Relaxed surfaces of La6Sn2C (Fm-3m)

Miller indices refer to the conventional cell with roughly a = 10.2 Å. A slab's termination, or an adsorbate's site, needn't be the most stable one. Unless it was free, the lattice is the bulk crystal's, which may come from another functional.

A (100) slab (4 C, 24 La and 8 Sn atoms), relaxed in r2SCAN with the first 18 atoms held:
36
Lattice="7.2581 0 0 0 14.5163 0 0 0 23.3948" pbc="T T F"
Sn 3.629 0.002 10.399
Sn 0 3.627 10.402
La 3.629 3.65 10.443
La 0 7.237 10.359
Sn 3.629 7.26 10.399
Sn 0 10.885 10.402
La 3.629 10.908 10.443
La 0 14.496 10.359
La 1.854 1.834 12.981
La 5.404 1.834 12.981
C 3.629 3.629 12.967
La 1.854 5.424 12.952
La 5.404 5.424 12.952
La 1.854 9.092 12.981
La 5.404 9.092 12.981
C 3.629 10.887 12.967
La 1.854 12.682 12.952
La 5.404 12.682 12.952
C 0 0.003 7.941
La 1.75 1.797 7.871
La 5.508 1.797 7.871
La 1.775 5.489 7.863
La 5.483 5.489 7.863
C 0 7.262 7.941
La 1.75 9.055 7.871
La 5.508 9.055 7.871
La 1.775 12.747 7.863
La 5.483 12.747 7.863
Sn 0 3.631 15.258
Sn 3.629 7.255 15.272
Sn 0 10.889 15.258
Sn 3.629 14.513 15.272
La 3.629 3.638 15.546
La 3.629 10.896 15.546
La 0 0.009 15.86
La 0 7.267 15.86

A (111) slab (2 C, 12 La and 4 Sn atoms, net moment 2.5 μB), relaxed in r2SCAN:
18
Lattice="7.2581 0 0 -3.629 6.2857 0 0 0 24.5248" pbc="T T F"
La 1.772 1.023 7.804
La 5.486 1.023 7.804
La 3.629 4.239 7.804
Sn 0 4.19 7.933
C 0 0 9.275
Sn 3.629 2.095 10.686
La 0 2.045 10.779
La -1.858 5.263 10.779
La 1.858 5.263 10.779
La 3.629 0.05 13.745
La 1.858 3.118 13.745
La 5.4 3.118 13.745
Sn 0 0 13.839
C 3.629 2.095 15.25
Sn 0 4.19 16.592
La 1.857 1.072 16.721
La 5.401 1.072 16.721
La 3.629 4.141 16.721

A (511) slab (6 C, 36 La and 12 Sn atoms, net moment 5.5 μB), relaxed in r2SCAN with the first 18 atoms held:
54
Lattice="7.2581 0 0 -3.629 18.8571 0 0 0 26.5224" pbc="T T F"
La 1.775 1.724 11.771
La 5.483 1.724 11.771
Sn 0 11.173 11.781
La 3.629 11.206 11.814
C 0 0 12.273
La 0 7.651 12.733
Sn 3.629 7.684 12.766
La -1.854 17.134 12.776
La 1.854 17.134 12.776
La -1.854 13.597 13.746
La 1.854 13.597 13.746
Sn 0 4.189 13.757
La 3.629 4.222 13.79
C 3.629 11.873 14.249
La 0 0.667 14.708
Sn 3.629 0.7 14.741
La -1.854 10.149 14.752
La 1.854 10.149 14.752
La 0 5.905 7.9
La -1.613 15.852 7.956
La 1.613 15.852 7.956
Sn 3.629 6.086 8.191
La 3.629 2.692 8.428
C 0 14.096 8.516
La -1.757 12.37 8.904
La 1.757 12.37 8.904
Sn 0 2.846 9.064
La 1.839 8.598 9.717
La 5.419 8.598 9.717
La 3.629 18.381 9.772
Sn 0 18.177 9.876
C 0 6.93 10.175
Sn 3.629 14.699 10.715
La 1.807 5.208 10.9
La 5.451 5.208 10.9
La 0 14.629 10.961
La 1.822 6.665 15.622
La 5.436 6.665 15.622
La 0 16.101 15.561
Sn 3.629 16.031 15.807
C 3.629 4.943 16.348
Sn 0 12.553 16.646
La 1.79 3.275 16.806
La 5.468 3.275 16.806
La 3.629 12.349 16.75
Sn 3.629 9.027 17.459
La -1.757 18.36 17.619
La 1.757 18.36 17.619
C 0 16.635 18.006
La 0 9.181 18.094
Sn 0 5.787 18.332
La 3.629 5.968 18.622
La -1.613 14.878 18.566
La 1.613 14.878 18.566

A (331) slab (6 C, 36 La and 12 Sn atoms, net moment 2.7 μB), relaxed in r2SCAN:
54
Lattice="7.2581 0 0 3.629 15.8187 0 0 0 30.9023" pbc="T T F"
La 5.469 15.519 8.074
La 9.047 15.519 8.074
Sn 3.629 2.484 9.125
La 7.258 2.536 9.074
C 7.258 0.074 9.678
La 1.886 5.456 10.138
La 5.372 5.456 10.138
La 3.629 13.379 10.246
Sn 7.258 13.583 10.237
La 3.629 8.344 11.332
Sn 7.258 8.21 11.447
La 1.766 0.505 11.469
La 5.492 0.505 11.469
C 3.629 5.874 11.894
La 5.58 11.206 12.327
La 8.937 11.206 12.327
Sn 7.258 3.418 12.483
La 3.629 3.427 12.559
La 1.873 6.24 13.695
La 5.385 6.24 13.695
Sn 3.629 14.139 13.653
La 7.258 14.113 13.74
C 7.258 11.633 14.178
Sn 3.629 9.17 14.741
La 7.258 9.196 14.824
La 1.782 1.28 14.983
La 5.476 1.28 14.983
La 5.476 12.041 15.919
La 9.04 12.041 15.919
La 7.258 4.125 16.079
Sn 3.629 4.152 16.161
C 7.258 1.688 16.725
La 1.873 7.081 17.207
La 5.385 7.081 17.207
La 3.629 15.027 17.163
Sn 7.258 15.001 17.25
La 3.629 9.894 18.344
Sn 7.258 9.903 18.419
La 1.679 2.115 18.575
La 5.58 2.115 18.575
C 3.629 7.448 19.008
La 5.492 12.816 19.434
La 9.024 12.816 19.434
Sn 7.258 5.112 19.456
La 3.629 4.977 19.571
Sn 3.629 15.557 20.665
La 7.258 15.761 20.657
La 1.886 7.865 20.765
La 5.372 7.865 20.765
C 7.258 13.247 21.225
Sn 3.629 10.837 21.777
La 7.258 10.786 21.828
La 5.418 13.621 22.828
La 9.098 13.621 22.828

A (110) slab (6 C, 36 La and 12 Sn atoms), relaxed in r2SCAN:
54
Lattice="12.5715 0 0 -4.1904 11.8524 0 0 0 26.4474" pbc="T T F"
La 7.346 1.501 8.055
La 9.416 4.425 8.055
La -1.035 7.427 8.055
La 1.035 10.351 8.055
C 6.286 0 9.608
C -2.095 5.926 9.608
La 4.169 1.494 9.69
Sn 10.312 1.598 9.74
Sn 6.45 4.328 9.74
La 0.022 4.432 9.69
La 8.359 7.42 9.69
Sn 1.931 7.524 9.74
Sn -1.931 10.255 9.74
La 4.212 10.359 9.69
La 0.958 1.355 11.296
La 3.232 4.571 11.296
La 5.149 7.281 11.296
La 7.423 10.497 11.296
La 7.215 1.316 11.673
La 9.547 4.61 11.673
La -1.166 7.242 11.673
La 1.166 10.537 11.673
C 0 0 13.224
La 10.525 1.447 13.224
Sn 4.084 1.556 13.224
Sn 0.107 4.37 13.224
La 6.237 4.479 13.224
C 4.191 5.926 13.224
La 2.144 7.373 13.224
Sn 8.274 7.483 13.224
Sn 4.297 10.296 13.224
La -2.144 10.406 13.224
La 7.215 1.316 14.774
La 9.547 4.61 14.774
La -1.166 7.242 14.774
La 1.166 10.537 14.774
La 0.958 1.355 15.152
La 3.232 4.571 15.152
La 5.149 7.281 15.152
La 7.423 10.497 15.152
Sn 10.312 1.598 16.708
Sn 6.45 4.328 16.708
Sn 1.931 7.524 16.708
Sn -1.931 10.255 16.708
C 6.286 0 16.839
La 4.169 1.494 16.757
La 0.022 4.432 16.757
C -2.095 5.926 16.839
La 8.359 7.42 16.757
La 4.212 10.359 16.757
La 7.346 1.501 18.392
La 9.416 4.425 18.392
La -1.035 7.427 18.392
La 1.035 10.351 18.392

A (311) slab (4 C, 24 La and 8 Sn atoms, net moment 2.4 μB), relaxed in r2SCAN:
36
Lattice="7.2581 0 0 3.629 12.0363 0 0 0 26.5652" pbc="T T F"
La 7.258 3.974 7.697
La 5.582 9.167 7.939
La 8.934 9.167 7.939
Sn 3.629 3.258 8.187
C 7.258 10.739 8.761
La 1.878 0.507 9.218
La 5.38 0.507 9.218
La 3.629 6.357 9.361
Sn 7.258 6.642 9.599
Sn 3.629 9.819 10.813
La 1.788 3.846 11.042
La 5.47 3.846 11.042
La 7.258 9.898 11.061
C 3.629 5.481 11.699
Sn 3.629 1.075 12.41
La 7.258 1.048 12.499
La 5.348 7.106 12.556
La 9.168 7.106 12.556
La 5.348 10.402 14.009
La 9.168 10.402 14.009
La 3.629 4.423 14.066
Sn 7.258 4.396 14.155
C 3.629 12.027 14.866
La 1.841 1.625 15.523
La 5.417 1.625 15.523
La 7.258 7.609 15.504
Sn 3.629 7.689 15.752
Sn 7.258 10.866 16.966
La 3.629 11.151 17.204
La 1.751 4.964 17.347
La 5.507 4.964 17.347
C 7.258 6.768 17.804
Sn 7.258 2.213 18.379
La 5.582 8.34 18.626
La 8.934 8.34 18.626
La 3.629 1.497 18.868

A (210) slab (10 C, 60 La and 20 Sn atoms, net moment 7.2 μB), relaxed in r2SCAN with the first 28 atoms held:
90
Lattice="12.5715 0 0 4.1904 18.7403 0 0 0 27.1291" pbc="T T F"
La 9.429 1.452 12.41
C 8.381 3.748 12.417
La 7.333 6.044 12.423
La 13.618 6.106 12.373
La 5.239 10.822 12.41
C 4.19 13.118 12.417
La 15.713 15.415 12.423
La 9.428 15.476 12.373
La 3.144 1.39 12.461
La 11.525 10.76 12.461
La 10.454 4.659 13.533
La 6.263 14.029 13.533
La 0.022 0.026 13.596
Sn 6.288 0 13.564
Sn 4.188 4.686 13.565
Sn 2.097 9.37 13.564
La 8.403 9.396 13.596
Sn 12.569 14.056 13.565
C 2.095 0.937 14.712
La 1.047 3.233 14.719
La 7.333 3.295 14.668
La 11.525 8.011 14.706
C 10.476 10.307 14.712
La 9.428 12.604 14.719
La 3.142 12.665 14.668
La 7.334 17.381 14.706
La 5.239 7.949 14.756
La 13.62 17.319 14.756
La 8.912 7.105 7.847
La 7.015 11.238 7.885
La 3.586 7.213 8.021
La 11.867 16.578 8.035
C 8.434 9.376 8.12
La 10.412 10.276 8.914
La 12.675 5.509 9.014
La 8.356 15.127 9.022
La 1.819 0.822 9.11
Sn 6.252 5.699 9.234
Sn 8.356 0.772 9.306
Sn 4.19 10.219 9.263
Sn 14.515 15.09 9.316
La 15.704 18.267 9.629
C 2.158 6.567 9.918
La 9.413 3.975 10.045
C 10.49 15.95 10.01
La 5.057 13.749 10.061
La 3.265 4.225 10.162
La 13.701 8.865 10.177
La 11.547 13.664 10.15
La 9.442 18.325 10.187
La 7.316 8.899 10.343
La 6.363 2.844 11.115
Sn 10.502 7.46 11.089
Sn 8.363 12.212 11.108
Sn 12.601 2.785 11.242
La 14.702 12.217 11.17
Sn 6.275 16.901 11.254
La 4.071 7.43 11.475
La 12.518 16.866 11.459
La 2.149 6.56 15.67
La 10.595 15.995 15.654
Sn 10.447 1.9 15.887
Sn 8.391 6.524 15.875
La 4.113 1.841 16.014
Sn 6.304 11.213 16.021
La 12.536 11.208 15.959
Sn 4.164 15.965 16.04
La 7.351 14.526 16.786
La 5.224 5.1 16.942
La 7.211 0.46 16.967
La 3.119 9.761 16.979
La 13.537 14.56 16.952
La 1.063 0.711 17.084
C 4.177 7.475 17.119
La 9.61 9.676 17.068
C 12.509 16.858 17.211
La 11.534 5.159 17.5
Sn 2.12 3.913 17.823
Sn 12.723 8.336 17.813
Sn 10.476 13.206 17.866
Sn 8.414 17.726 17.895
La 8.657 3.863 18.019
La 6.311 8.298 18.107
La 14.563 17.917 18.115
La 4.254 13.149 18.216
C 6.232 14.05 19.009
La 2.8 6.848 19.094
La 11.08 16.212 19.108
La 7.651 12.187 19.244
La 5.754 16.32 19.282
